Relaxed point defects in Ba2Ca2Bi3 (C2/m)

Each is one defect in a periodic cell, named by the atoms that it adds and removes. Nearby atoms may have rearranged, and its site needn't be the most stable one. Unless it was free, the lattice is the bulk crystal's, which may come from another functional.

One interstitial Bi atom (Ba16Bi25Ca16, charge -3), loosely relaxed in r2SCAN+rVV10:
57
Lattice="0 -10.5244 0 8.7733 0 -11.561 9.7289 0 11.5496" pbc="T T T"
Ca 9.212 -5.259 -9.602
Ca 9.35 -10.5 -9.497
Bi 9.042 -7.85 -7.772
Bi 9.031 -2.659 -7.795
Ba 6.814 -10.514 -6.273
Ba 6.808 -5.255 -6.255
Ba 11.692 -7.751 -5.372
Ba 11.552 -2.477 -5.324
Bi 4.845 -7.89 -4.379
Bi 4.887 -2.624 -4.345
Bi 14.076 -0.047 -3.785
Bi 9.198 -10.463 -3.745
Bi 9.137 -5.259 -3.708
Bi 13.861 -5.093 -3.691
Ca 2.422 -7.845 -2.168
Ca 2.421 -2.593 -2.168
Ba 5.765 -10.49 -2.117
Ba 5.77 -5.281 -2.104
Ca 8.941 -2.586 -2.087
Ca 8.982 -7.891 -1.993
Ca 11.706 -10.494 -1.9
Ba 14.992 -7.838 -1.849
Ca 11.553 -5.26 -1.801
Ba 15.058 -2.557 -1.752
Bi 2.472 -10.474 -0.553
Bi 2.475 -5.23 -0.513
Bi 11.838 -2.604 -0.232
Bi 11.796 -7.9 -0.14
Bi 6.678 -7.883 0.147
Bi 6.633 -2.654 0.067
Bi 16.035 -5.241 0.514
Bi 16.091 -10.482 0.559
Ca 9.449 -2.688 1.711
Ba 3.507 -7.851 1.849
Ba 3.443 -2.586 1.761
Ca 6.674 -0.038 1.837
Ca 9.463 -7.935 1.939
Ca 6.713 -5.269 1.956
Ba 12.773 -5.235 2.023
Ba 12.776 -0.019 2.027
Ca 16.138 -7.866 2.166
Ca 16.144 -2.604 2.159
Bi 9.481 -5.225 3.451
Bi 9.455 -0.176 3.46
Bi 4.275 -0.001 3.869
Bi 4.295 -5.079 3.953
Bi 13.626 -7.869 4.303
Bi 13.679 -2.609 4.335
Ba 6.945 -2.455 5.341
Ba 7.228 -9.092 5.504
Bi 6.88 -5.766 5.531
Ba 11.755 -10.509 6.195
Ba 11.681 -5.204 6.168
Bi 9.513 -7.798 7.778
Bi 9.517 -2.553 7.765
Ca 9.228 -10.453 9.556
Ca 9.255 -5.185 9.558

One interstitial Bi atom (Ba16Bi25Ca16, charge +2, atomic moments summing to 0.7 μB), relaxed in r2SCAN+rVV10:
57
Lattice="0 -10.5244 0 8.7733 0 -11.561 9.7289 0 11.5496" pbc="T T T"
Ca 8.896 -10.347 -9.749
Ca 9.228 -5.329 -9.521
Bi 8.842 -2.53 -8.065
Bi 8.821 -7.906 -7.853
Ba 6.71 -5.251 -6.254
Ba 6.769 -10.49 -6.181
Ba 11.275 -2.599 -5.376
Ba 11.279 -7.879 -5.341
Bi 4.909 -7.911 -4.353
Bi 14.058 -5.217 -4.408
Bi 4.976 -2.645 -4.375
Bi 14.234 -10.496 -4.288
Bi 9.234 -10.512 -3.661
Bi 9.163 -5.239 -3.715
Ba 15.058 -7.735 -2.108
Ba 5.912 -5.303 -2.087
Ba 15.031 -2.66 -2.064
Ba 5.876 -0.018 -2.074
Ca 11.891 -10.494 -1.985
Ca 2.616 -7.953 -2.039
Ca 11.758 -5.222 -2.045
Ca 2.775 -2.755 -2.036
Ca 9.017 -7.885 -1.911
Ca 9.016 -2.611 -1.911
Bi 2.459 -0.119 -0.314
Bi 11.907 -7.824 -0.246
Bi 2.816 -5.384 -0.162
Bi 11.895 -2.618 -0.233
Bi 0.018 -2.615 -0.006
Bi 15.713 -10.385 0.152
Bi 6.623 -7.943 0.241
Bi 6.624 -2.625 0.214
Bi 16.067 -5.123 0.303
Ca 9.516 -7.885 1.908
Ca 9.503 -2.635 1.889
Ca 15.907 -7.813 2.025
Ca 6.637 -5.272 1.975
Ca 15.767 -2.487 2.029
Ca 6.767 -0.021 2.033
Ba 12.619 -10.472 2.074
Ba 3.469 -8.031 2.1
Ba 12.651 -5.22 2.061
Ba 3.493 -2.585 2.055
Bi 9.294 -5.253 3.65
Bi 9.363 -0.011 3.703
Bi 13.612 -7.854 4.337
Bi 4.296 -5.271 4.28
Bi 13.56 -2.594 4.367
Bi 4.472 -0.026 4.399
Ba 7.247 -7.885 5.327
Ba 7.256 -2.645 5.368
Ba 11.821 -10.515 6.24
Ba 11.759 -5.274 6.167
Bi 9.705 -7.857 7.838
Bi 9.692 -2.71 8.061
Ca 9.296 -10.432 9.506
Ca 9.633 -5.42 9.741

One interstitial Bi atom (Ba16Bi25Ca16, charge -2, atomic moments summing to 0.5 μB), loosely relaxed in r2SCAN+rVV10:
57
Lattice="0 -10.5244 0 8.7733 0 -11.561 9.7289 0 11.5496" pbc="T T T"
Ca 9.208 -10.49 -9.572
Ca 9.161 -5.257 -9.631
Bi 8.975 -2.635 -7.854
Bi 8.991 -7.863 -7.82
Ba 6.797 -10.506 -6.272
Ba 6.792 -5.25 -6.265
Ba 11.592 -7.703 -5.364
Ba 11.41 -2.604 -5.313
Bi 4.863 -7.885 -4.382
Bi 4.9 -2.622 -4.346
Bi 13.892 -0.032 -4.077
Bi 9.148 -10.463 -3.745
Bi 9.107 -5.258 -3.694
Bi 13.808 -5.065 -3.727
Ba 5.792 -10.49 -2.102
Ca 2.527 -7.831 -2.084
Ba 5.778 -5.271 -2.089
Ca 2.487 -2.589 -2.116
Ca 8.901 -2.579 -2.072
Ca 8.949 -7.894 -1.981
Ba 14.977 -7.826 -1.979
Ca 11.659 -10.491 -1.948
Ba 15.05 -2.511 -1.871
Ca 11.538 -5.258 -1.793
Bi 2.563 -10.473 -0.424
Bi 2.523 -5.213 -0.434
Bi 11.851 -2.588 -0.276
Bi 11.815 -7.91 -0.182
Bi 6.609 -2.641 0.112
Bi 6.651 -7.894 0.175
Bi 16.021 -10.465 0.437
Bi 15.991 -5.228 0.422
Ca 9.463 -2.719 1.686
Ba 3.508 -7.874 1.948
Ca 9.482 -7.927 1.912
Ba 3.436 -2.569 1.861
Ca 6.706 -0.03 1.9
Ca 6.694 -5.275 1.967
Ba 12.762 -5.229 2.003
Ba 12.775 -0.017 1.993
Ca 16.08 -7.846 2.099
Ca 16.086 -2.604 2.085
Bi 9.512 -0.198 3.418
Bi 9.463 -5.237 3.479
Bi 4.278 -5.083 3.975
Bi 4.403 -0.008 4.141
Bi 13.619 -7.857 4.298
Bi 13.675 -2.611 4.33
Ba 7.041 -2.551 5.306
Bi 6.824 -5.846 5.533
Ba 7.487 -9.124 5.582
Ba 11.82 -10.515 6.183
Ba 11.7 -5.207 6.181
Bi 9.56 -2.501 7.805
Bi 9.601 -7.797 7.89
Ca 9.326 -5.152 9.6
Ca 9.399 -10.442 9.658

Ba in place of one Bi atom (Ba17Bi23Ca16, charge +1), loosely relaxed in r2SCAN+rVV10:
56
Lattice="0 -10.5244 0 8.7733 0 -11.561 9.7289 0 11.5496" pbc="T T T"
Ca 9.026 0.001 -9.837
Ca 9.194 -5.271 -9.655
Bi 9.083 -7.943 -7.863
Bi 9.093 -2.59 -7.872
Ba 10.946 -10.519 -6.604
Ba 6.616 -0.014 -6.267
Ba 6.832 -5.278 -6.216
Ba 11.606 -7.312 -5.164
Ba 11.589 -3.198 -5.139
Bi 13.92 -10.504 -4.716
Bi 4.92 -7.896 -4.366
Bi 4.954 -2.665 -4.353
Bi 14.3 -5.254 -3.894
Bi 9.148 -10.517 -3.732
Bi 9.209 -5.267 -3.527
Ca 11.885 -10.515 -2.194
Ba 5.839 -10.519 -2.095
Ca 2.545 -7.93 -2.131
Ba 5.827 -5.285 -2.066
Ca 2.564 -2.6 -2.134
Ba 15.089 -7.98 -1.963
Ba 15.079 -2.523 -1.983
Ca 9.056 -7.95 -1.893
Ca 9.041 -2.575 -1.912
Ca 11.92 -5.267 -1.762
Bi 2.48 -5.269 -0.555
Bi 2.672 -10.521 -0.28
Bi 11.865 -2.539 -0.261
Bi 11.877 -7.984 -0.235
Bi 6.692 -7.921 0.21
Bi 6.678 -2.613 0.188
Bi 15.987 -5.257 0.436
Bi 15.924 -0.004 0.372
Ba 3.488 -7.697 1.735
Ba 3.478 -2.836 1.723
Ca 9.547 -7.93 1.928
Ca 6.799 -5.26 1.934
Ca 9.537 -2.602 1.907
Ca 6.692 -0.011 1.917
Ba 12.718 -0.01 2.02
Ca 16.066 -7.878 2.094
Ba 12.741 -5.248 2.065
Ca 16.079 -2.646 2.095
Bi 9.413 -5.26 3.63
Bi 9.193 -0.013 3.687
Bi 4.409 -5.254 3.94
Bi 13.668 -7.884 4.321
Bi 13.687 -2.624 4.336
Ba 7.24 -7.718 5.394
Ba 7.238 -2.81 5.405
Ba 11.686 -10.514 6.124
Ba 11.784 -5.257 6.239
Bi 9.632 -7.937 7.862
Bi 9.644 -2.573 7.855
Ca 9.241 -5.252 9.509
Ca 9.457 0 9.636

Ba in place of one Bi atom (Ba17Bi23Ca16, charge +3), loosely relaxed in r2SCAN+rVV10:
56
Lattice="0 -10.5244 0 8.7733 0 -11.561 9.7289 0 11.5496" pbc="T T T"
Ca 8.959 -0.004 -9.863
Ca 9.017 -5.272 -9.761
Bi 9.01 -7.91 -7.92
Bi 9.015 -2.63 -7.921
Ba 10.865 0.001 -6.705
Ba 6.591 -0.013 -6.261
Ba 6.805 -5.277 -6.175
Ba 11.342 -7.396 -5.096
Ba 11.346 -3.106 -5.079
Bi 13.86 -10.507 -4.846
Bi 4.928 -7.902 -4.353
Bi 14.239 -5.271 -4.277
Bi 4.947 -2.655 -4.34
Bi 9.148 -10.516 -3.747
Bi 9.144 -5.26 -3.45
Ca 11.901 -10.516 -2.229
Ba 5.842 -10.52 -2.078
Ba 15.099 -8.018 -2.118
Ba 15.102 -2.504 -2.122
Ca 2.606 -7.934 -2.046
Ba 5.82 -5.273 -2.019
Ca 2.617 -2.592 -2.045
Ca 9.006 -2.547 -1.855
Ca 9.016 -7.974 -1.842
Ca 11.892 -5.271 -1.816
Bi 2.564 -5.267 -0.371
Bi 11.914 -7.979 -0.297
Bi 11.905 -2.548 -0.32
Bi 2.723 -10.522 -0.142
Bi 15.875 -5.259 0.188
Bi 6.658 -7.896 0.28
Bi 6.653 -2.635 0.268
Bi 15.896 -0.005 0.25
Ca 9.593 -7.904 1.899
Ba 3.496 -7.707 1.887
Ba 3.492 -2.823 1.881
Ca 9.587 -2.624 1.886
Ca 6.736 -0.005 1.929
Ca 15.981 -7.876 1.994
Ca 6.856 -5.261 2.02
Ca 15.985 -2.652 2
Ba 12.711 -0.007 2.018
Ba 12.733 -5.253 2.05
Bi 9.457 -5.261 3.648
Bi 9.294 -0.007 3.636
Bi 13.682 -7.879 4.318
Bi 13.688 -2.629 4.331
Bi 4.561 -5.24 4.367
Ba 7.398 -7.853 5.376
Ba 7.396 -2.665 5.388
Ba 11.754 -10.515 6.135
Ba 11.836 -5.256 6.227
Bi 9.7 -7.926 7.908
Bi 9.711 -2.59 7.901
Ca 9.415 -5.256 9.557
Ca 9.525 -0.001 9.647

Ba in place of one Bi atom (Ba17Bi23Ca16, charge +5), relaxed in r2SCAN+rVV10:
56
Lattice="0 -10.5244 0 8.7733 0 -11.561 9.7289 0 11.5496" pbc="T T T"
Ca 8.936 -0.003 -9.727
Ca 9.008 -5.268 -9.597
Bi 8.839 -7.94 -7.764
Bi 8.846 -2.597 -7.762
Ba 6.105 -0.005 -6.511
Ba 6.701 -5.273 -6.127
Ba 9.847 -0.002 -5.819
Ba 11.648 -7.418 -5.351
Ba 11.66 -3.085 -5.335
Bi 13.652 -10.517 -4.374
Bi 14.355 -5.261 -4.352
Bi 4.909 -7.932 -4.31
Bi 4.92 -2.591 -4.311
Bi 9.292 -5.253 -3.698
Ba 5.603 -10.519 -1.953
Ca 2.532 -7.89 -1.973
Ba 15.162 -7.912 -2.015
Ba 5.715 -5.258 -2.037
Ca 2.536 -2.628 -1.975
Ba 15.157 -2.61 -2.022
Ca 12.006 -5.26 -1.95
Ca 12.144 -10.52 -1.707
Ca 9.022 -7.615 -1.734
Ca 9.014 -2.893 -1.737
Bi 2.589 -10.522 -0.178
Bi 11.838 -7.873 -0.232
Bi 2.562 -5.259 -0.21
Bi 11.83 -2.647 -0.239
Bi 6.617 -7.923 0.198
Bi 6.616 -2.596 0.199
Bi 15.835 -5.256 0.288
Bi 15.757 -0.004 0.335
Ca 9.492 -7.916 1.947
Ca 6.799 -5.262 1.887
Ca 9.491 -2.608 1.943
Ca 6.655 -10.522 1.998
Ba 3.426 -7.848 2.015
Ba 3.429 -2.67 2.011
Ba 12.554 -10.521 2.145
Ca 15.87 -7.852 2.056
Ba 12.625 -5.256 2.105
Ca 15.871 -2.673 2.062
Bi 9.331 -5.265 3.645
Bi 9.262 -0.004 3.676
Bi 4.675 -5.253 4.26
Bi 4.248 -0.001 4.271
Bi 13.533 -7.849 4.404
Bi 13.536 -2.685 4.401
Ba 7.357 -7.906 5.344
Ba 7.356 -2.631 5.349
Ba 11.593 -10.518 6.273
Ba 11.64 -5.256 6.255
Bi 9.613 -7.905 7.972
Bi 9.617 -2.601 7.97
Ca 9.455 -10.52 9.737
Ca 9.438 -5.254 9.705

Ba in place of one Bi atom (Ba17Bi23Ca16, charge -1, atomic moments summing to 0.9 μB), loosely relaxed in r2SCAN+rVV10:
56
Lattice="0 -10.5244 0 8.7733 0 -11.561 9.7289 0 11.5496" pbc="T T T"
Ca 9.128 -0.007 -9.606
Ca 9.225 -5.254 -9.471
Bi 8.953 -7.93 -7.673
Bi 8.942 -2.593 -7.64
Ba 6.227 -10.464 -6.348
Ba 6.695 -5.312 -6.15
Ba 10.118 -10.505 -5.76
Ba 11.876 -7.338 -5.292
Ba 11.845 -3.167 -5.326
Bi 4.894 -2.617 -4.276
Bi 13.815 -10.513 -4.213
Bi 4.843 -7.89 -4.236
Bi 14.369 -5.251 -3.816
Bi 9.237 -5.272 -3.665
Ca 2.433 -7.875 -2.057
Ca 2.445 -2.639 -2.066
Ca 8.941 -2.562 -2.062
Ba 5.665 -10.479 -2.009
Ca 8.927 -7.961 -2.016
Ba 5.745 -5.309 -2.025
Ca 11.658 -0.009 -1.955
Ca 11.833 -5.26 -1.853
Ba 15.014 -7.977 -1.827
Ba 15.018 -2.527 -1.839
Bi 2.524 -10.522 -0.364
Bi 2.435 -5.256 -0.408
Bi 11.742 -7.933 -0.269
Bi 11.755 -2.599 -0.238
Bi 6.716 -7.92 0.237
Bi 6.688 -2.599 0.155
Bi 16.002 -5.243 0.551
Bi 15.959 -0.008 0.552
Ba 3.479 -7.879 1.886
Ca 6.78 -5.254 1.876
Ba 3.49 -2.647 1.877
Ca 9.478 -2.618 1.915
Ba 12.636 -10.502 2.048
Ca 9.531 -7.916 1.967
Ca 6.699 -0.007 1.976
Ba 12.674 -5.29 2.073
Ca 16.012 -7.858 2.178
Ca 16.03 -2.657 2.206
Bi 9.328 -5.254 3.674
Bi 9.269 -0.028 3.704
Bi 4.453 -5.26 3.882
Bi 4.355 -0.01 4.139
Bi 13.526 -7.88 4.264
Bi 13.564 -2.668 4.379
Ba 7.133 -7.833 5.353
Ba 7.144 -2.733 5.38
Ba 11.614 -10.481 6.256
Ba 11.666 -5.285 6.274
Bi 9.509 -7.925 7.908
Bi 9.531 -2.571 7.899
Ca 9.18 -5.246 9.587
Ca 9.374 -10.521 9.714

Ba in place of one Bi atom (Ba17Bi23Ca16, charge -3), loosely relaxed in r2SCAN+rVV10:
56
Lattice="0 -10.5244 0 8.7733 0 -11.561 9.7289 0 11.5496" pbc="T T T"
Ca 9.195 -0.01 -9.591
Ca 9.268 -5.252 -9.431
Bi 8.96 -7.926 -7.654
Bi 8.951 -2.598 -7.615
Ba 6.226 -10.425 -6.297
Ba 6.649 -5.33 -6.146
Ba 10.216 -10.509 -5.804
Ba 11.913 -7.368 -5.268
Ba 11.878 -3.138 -5.3
Bi 4.888 -2.617 -4.243
Bi 4.916 -7.894 -4.129
Bi 13.922 -10.504 -4.015
Bi 14.38 -5.253 -3.802
Bi 9.228 -5.259 -3.689
Ca 8.859 -7.971 -2.066
Ca 2.431 -7.867 -2.086
Ca 2.406 -2.645 -2.102
Ca 8.917 -2.55 -2.074
Ba 5.642 -10.497 -1.988
Ba 5.725 -5.287 -2.011
Ca 11.642 -0.008 -1.962
Ca 11.799 -5.257 -1.868
Ba 14.99 -7.978 -1.774
Ba 15 -2.52 -1.789
Bi 2.459 -0.001 -0.459
Bi 2.39 -5.25 -0.439
Bi 11.684 -7.92 -0.319
Bi 11.728 -2.606 -0.259
Bi 6.726 -2.616 0.211
Bi 6.749 -7.911 0.289
Bi 16.039 -5.24 0.577
Bi 16.01 -0.012 0.584
Ba 3.485 -7.905 1.832
Ba 3.498 -2.628 1.82
Ca 6.781 -5.262 1.931
Ca 9.569 -7.902 2.008
Ca 9.514 -2.636 1.961
Ca 6.723 -0.006 1.98
Ba 12.661 -10.521 2.052
Ba 12.703 -5.286 2.076
Ca 16.029 -7.864 2.187
Ca 16.057 -2.651 2.231
Bi 9.312 -5.257 3.733
Bi 9.292 -0.032 3.727
Bi 4.375 -5.26 3.864
Bi 4.272 -0.007 3.937
Bi 13.508 -7.89 4.162
Bi 13.571 -2.65 4.337
Ba 7.071 -7.928 5.356
Ba 7.072 -2.664 5.369
Ba 11.673 -10.466 6.264
Ba 11.712 -5.295 6.262
Bi 9.516 -2.583 7.843
Bi 9.508 -7.908 7.864
Ca 9.125 -5.247 9.54
Ca 9.305 -10.517 9.637

Ba in place of one Bi atom (Ba17Bi23Ca16, charge +2, atomic moments summing to 0.5 μB), relaxed in r2SCAN+rVV10:
56
Lattice="0 -10.5244 0 8.7733 0 -11.561 9.7289 0 11.5496" pbc="T T T"
Ca 8.996 -0.003 -9.853
Ca 9.094 -5.271 -9.719
Bi 9.05 -7.926 -7.896
Bi 9.057 -2.611 -7.9
Ba 10.911 -10.522 -6.66
Ba 6.597 -0.015 -6.265
Ba 6.806 -5.276 -6.187
Ba 11.453 -7.352 -5.117
Ba 11.439 -3.153 -5.099
Bi 13.881 -10.506 -4.769
Bi 4.921 -7.9 -4.363
Bi 4.941 -2.658 -4.354
Bi 14.239 -5.264 -4.124
Bi 9.148 -10.52 -3.745
Bi 9.156 -5.263 -3.486
Ca 11.887 -10.516 -2.206
Ba 5.835 -10.523 -2.098
Ca 2.577 -7.937 -2.08
Ba 5.826 -5.277 -2.057
Ca 2.594 -2.591 -2.078
Ba 15.09 -2.53 -2.06
Ba 15.096 -7.982 -2.045
Ca 9.028 -7.963 -1.87
Ca 9.017 -2.562 -1.88
Ca 11.903 -5.269 -1.805
Bi 2.525 -5.268 -0.462
Bi 11.891 -7.979 -0.273
Bi 11.883 -2.546 -0.294
Bi 2.712 -10.523 -0.19
Bi 6.67 -7.903 0.238
Bi 6.66 -2.629 0.223
Bi 15.929 -5.258 0.315
Bi 15.908 -0.004 0.307
Ba 3.504 -7.672 1.837
Ba 3.496 -2.855 1.829
Ca 9.571 -7.907 1.909
Ca 9.566 -2.622 1.895
Ca 6.729 -0.008 1.895
Ca 16.028 -7.88 2.041
Ca 6.826 -5.261 1.981
Ca 16.036 -2.644 2.043
Ba 12.721 -0.007 2.019
Ba 12.734 -5.253 2.057
Bi 9.44 -5.261 3.64
Bi 9.252 -0.009 3.648
Bi 4.547 -5.253 4.212
Bi 13.679 -7.883 4.314
Bi 13.686 -2.624 4.325
Ba 7.321 -7.801 5.383
Ba 7.319 -2.718 5.394
Ba 11.721 -10.515 6.131
Ba 11.812 -5.256 6.23
Bi 9.666 -7.931 7.89
Bi 9.681 -2.58 7.884
Ca 9.342 -5.254 9.541
Ca 9.498 0.001 9.651

Ba in place of one Bi atom (Ba17Bi23Ca16, charge +4, atomic moments summing to 0.2 μB), loosely relaxed in r2SCAN+rVV10:
56
Lattice="0 -10.5244 0 8.7733 0 -11.561 9.7289 0 11.5496" pbc="T T T"
Ca 9 -0.002 -9.68
Ca 9.025 -5.261 -9.585
Bi 8.868 -7.922 -7.743
Bi 8.872 -2.607 -7.732
Ba 6.129 -0.003 -6.479
Ba 6.71 -5.276 -6.115
Ba 9.876 -10.518 -5.779
Ba 11.661 -7.421 -5.313
Ba 11.656 -3.078 -5.291
Bi 13.74 -10.516 -4.356
Bi 4.882 -7.921 -4.312
Bi 14.347 -5.265 -4.308
Bi 4.903 -2.608 -4.312
Bi 9.249 -5.271 -3.648
Ba 5.657 -10.521 -1.986
Ba 15.108 -7.953 -1.976
Ca 2.538 -7.889 -1.969
Ba 5.745 -5.262 -2.026
Ca 2.545 -2.625 -1.973
Ba 15.102 -2.563 -1.984
Ca 11.923 -5.267 -1.923
Ca 8.976 -2.737 -1.856
Ca 11.761 -0.002 -1.908
Ca 8.983 -7.794 -1.844
Bi 11.826 -7.912 -0.268
Bi 11.82 -2.619 -0.278
Bi 2.621 -10.52 -0.178
Bi 2.567 -5.256 -0.205
Bi 6.624 -7.917 0.204
Bi 6.625 -2.602 0.201
Bi 15.851 -5.254 0.299
Bi 15.853 -0.003 0.399
Ca 9.494 -7.909 1.912
Ca 6.793 -5.26 1.904
Ca 9.492 -2.617 1.905
Ca 6.657 -10.523 1.994
Ba 3.441 -7.85 2.022
Ba 3.443 -2.664 2.026
Ca 15.912 -7.845 2.08
Ba 12.632 -5.255 2.065
Ca 15.914 -2.678 2.086
Ba 12.58 -0.008 2.059
Bi 9.34 -5.265 3.642
Bi 9.28 -0.005 3.651
Bi 4.263 -10.518 4.291
Bi 4.67 -5.242 4.294
Bi 13.536 -7.852 4.383
Bi 13.542 -2.675 4.385
Ba 7.355 -7.911 5.357
Ba 7.357 -2.618 5.36
Ba 11.6 -10.516 6.261
Ba 11.646 -5.255 6.262
Bi 9.61 -7.908 7.987
Bi 9.618 -2.596 7.981
Ca 9.425 -5.252 9.704
Ca 9.481 -10.521 9.764

Ba in place of one Bi atom (Ba17Bi23Ca16, charge -2, atomic moments summing to 0.5 μB), loosely relaxed in r2SCAN+rVV10:
56
Lattice="0 -10.5244 0 8.7733 0 -11.561 9.7289 0 11.5496" pbc="T T T"
Ca 9.204 -0.01 -9.588
Ca 9.287 -5.253 -9.428
Bi 8.972 -7.928 -7.641
Bi 8.956 -2.595 -7.611
Ba 6.279 -10.475 -6.334
Ba 6.696 -5.308 -6.148
Ba 10.236 -10.507 -5.792
Ba 11.921 -7.357 -5.289
Ba 11.881 -3.153 -5.325
Bi 4.887 -2.616 -4.281
Bi 4.854 -7.89 -4.223
Bi 13.921 -10.504 -4.014
Bi 14.375 -5.251 -3.799
Bi 9.244 -5.268 -3.667
Ca 2.404 -7.867 -2.093
Ca 2.401 -2.648 -2.105
Ca 8.96 -2.55 -2.067
Ba 5.646 -10.486 -2.006
Ca 8.926 -7.973 -2.04
Ba 5.737 -5.302 -2.023
Ca 11.684 -0.006 -1.928
Ba 15.014 -7.977 -1.773
Ca 11.828 -5.257 -1.85
Ba 15.011 -2.523 -1.791
Bi 2.469 -0.001 -0.472
Bi 2.407 -5.253 -0.447
Bi 11.711 -7.918 -0.244
Bi 11.741 -2.609 -0.202
Bi 6.711 -2.61 0.146
Bi 6.725 -7.909 0.219
Bi 16.032 -5.244 0.594
Bi 15.999 -0.007 0.609
Ba 3.468 -7.908 1.835
Ba 3.483 -2.622 1.82
Ca 6.756 -5.258 1.897
Ca 9.47 -2.632 1.946
Ca 9.509 -7.902 1.988
Ca 6.699 -0.005 1.956
Ba 12.645 -10.499 2.063
Ba 12.683 -5.291 2.076
Ca 16.057 -7.86 2.207
Ca 16.066 -2.654 2.233
Bi 9.292 -5.258 3.703
Bi 9.272 -0.025 3.707
Bi 4.38 -5.26 3.848
Bi 4.278 -0.009 3.935
Bi 13.552 -7.877 4.266
Bi 13.571 -2.662 4.378
Ba 7.059 -7.929 5.366
Ba 7.061 -2.666 5.378
Ba 11.628 -10.479 6.262
Ba 11.653 -5.284 6.261
Bi 9.489 -7.908 7.871
Bi 9.504 -2.585 7.855
Ca 9.126 -5.247 9.562
Ca 9.298 -10.518 9.653

Ca in place of one Bi atom (Ba16Bi23Ca17, charge +1), loosely relaxed in r2SCAN+rVV10:
56
Lattice="0 -10.5244 0 8.7733 0 -11.561 9.7289 0 11.5496" pbc="T T T"
Ca 9.074 -0.001 -9.815
Ca 9.304 -5.273 -9.511
Bi 9.112 -8.023 -7.796
Bi 9.128 -2.514 -7.804
Ca 10.516 -0.004 -6.404
Ba 6.784 -5.279 -6.19
Ba 6.535 -0.01 -6.24
Bi 13.587 -10.522 -5.28
Ba 11.609 -7.289 -5.219
Ba 11.612 -3.21 -5.207
Bi 4.873 -7.881 -4.364
Bi 4.905 -2.676 -4.349
Bi 14.332 -5.264 -3.851
Bi 9.047 -10.505 -3.694
Bi 9.172 -5.261 -3.559
Ca 11.881 -10.509 -2.381
Ba 5.793 -10.521 -2.074
Ca 2.513 -7.902 -2.1
Ba 5.816 -5.283 -2.054
Ca 2.534 -2.629 -2.1
Ca 9.027 -7.927 -1.909
Ba 15.124 -7.9 -1.871
Ca 9.014 -2.584 -1.937
Ba 15.113 -2.597 -1.9
Ca 11.863 -5.266 -1.817
Bi 2.519 -5.27 -0.452
Bi 11.88 -8.01 -0.311
Bi 11.868 -2.507 -0.34
Bi 2.667 0 -0.315
Bi 6.688 -7.944 0.229
Bi 6.679 -2.592 0.202
Bi 15.95 -0.004 0.383
Bi 16.084 -5.254 0.542
Ba 3.519 -7.791 1.84
Ba 3.51 -2.751 1.82
Ca 9.565 -7.94 1.9
Ca 6.791 -5.261 1.902
Ca 9.556 -2.596 1.875
Ba 12.752 -5.245 2.024
Ca 6.698 -0.014 1.984
Ba 12.717 -0.01 1.985
Ca 16.115 -7.902 2.145
Ca 16.127 -2.619 2.15
Bi 9.424 -5.262 3.585
Bi 9.243 -0.016 3.679
Bi 4.442 -5.259 3.93
Bi 13.656 -7.876 4.306
Bi 13.672 -2.626 4.323
Ba 7.224 -7.702 5.371
Ba 7.228 -2.827 5.385
Ba 11.677 -10.516 6.161
Ba 11.745 -5.256 6.231
Bi 9.59 -7.936 7.884
Bi 9.611 -2.579 7.876
Ca 9.3 -5.253 9.579
Ca 9.484 -0.002 9.665

Ca in place of one Bi atom (Ba16Bi23Ca17, charge +3), relaxed in r2SCAN+rVV10:
56
Lattice="0 -10.5244 0 8.7733 0 -11.561 9.7289 0 11.5496" pbc="T T T"
Ca 8.943 0 -9.944
Ca 9.22 -5.267 -9.509
Bi 8.955 -8.002 -7.878
Bi 8.963 -2.53 -7.885
Ca 10.337 -0.002 -6.674
Ba 6.719 -5.278 -6.171
Ba 6.547 -0.013 -6.143
Ba 11.374 -7.474 -5.244
Ba 11.362 -3.04 -5.23
Bi 4.919 -7.874 -4.29
Bi 14.179 -5.269 -4.341
Bi 4.929 -2.676 -4.287
Bi 9.318 -10.523 -3.725
Bi 9.139 -5.263 -3.577
Ca 11.934 -10.522 -2.024
Ca 2.606 -7.863 -1.967
Ba 5.855 -5.268 -1.977
Ca 2.612 -2.658 -1.968
Ba 5.824 -0.003 -1.983
Ca 9.012 -7.943 -1.902
Ba 15.217 -7.742 -1.926
Ca 11.793 -5.267 -1.931
Ba 15.217 -2.773 -1.937
Ca 9.01 -2.585 -1.903
Bi 2.639 -10.522 -0.3
Bi 11.961 -7.924 -0.308
Bi 11.963 -2.603 -0.316
Bi 2.745 -5.263 -0.111
Bi 15.831 -0.002 0.156
Bi 6.707 -7.956 0.282
Bi 6.707 -2.571 0.278
Bi 16.061 -5.256 0.433
Ca 9.591 -7.934 1.857
Ca 6.781 -5.262 1.936
Ca 9.591 -2.599 1.851
Ba 12.712 -10.522 2.075
Ba 3.581 -8.005 2.078
Ca 15.978 -7.934 2.077
Ba 12.747 -5.257 2.07
Ca 15.978 -2.589 2.081
Ba 3.58 -2.519 2.072
Ca 6.729 -0.003 2.171
Bi 9.439 -5.265 3.562
Bi 9.438 -0.009 3.671
Bi 4.527 -5.252 4.286
Bi 13.671 -7.88 4.378
Bi 13.668 -2.627 4.384
Bi 4.71 -0.003 4.839
Ba 7.408 -7.817 5.292
Ba 7.407 -2.712 5.294
Ba 11.757 -5.255 6.208
Ba 11.775 -10.512 6.265
Bi 9.665 -2.664 7.949
Bi 9.655 -7.845 7.958
Ca 9.513 -10.521 9.596
Ca 9.622 -5.254 9.805
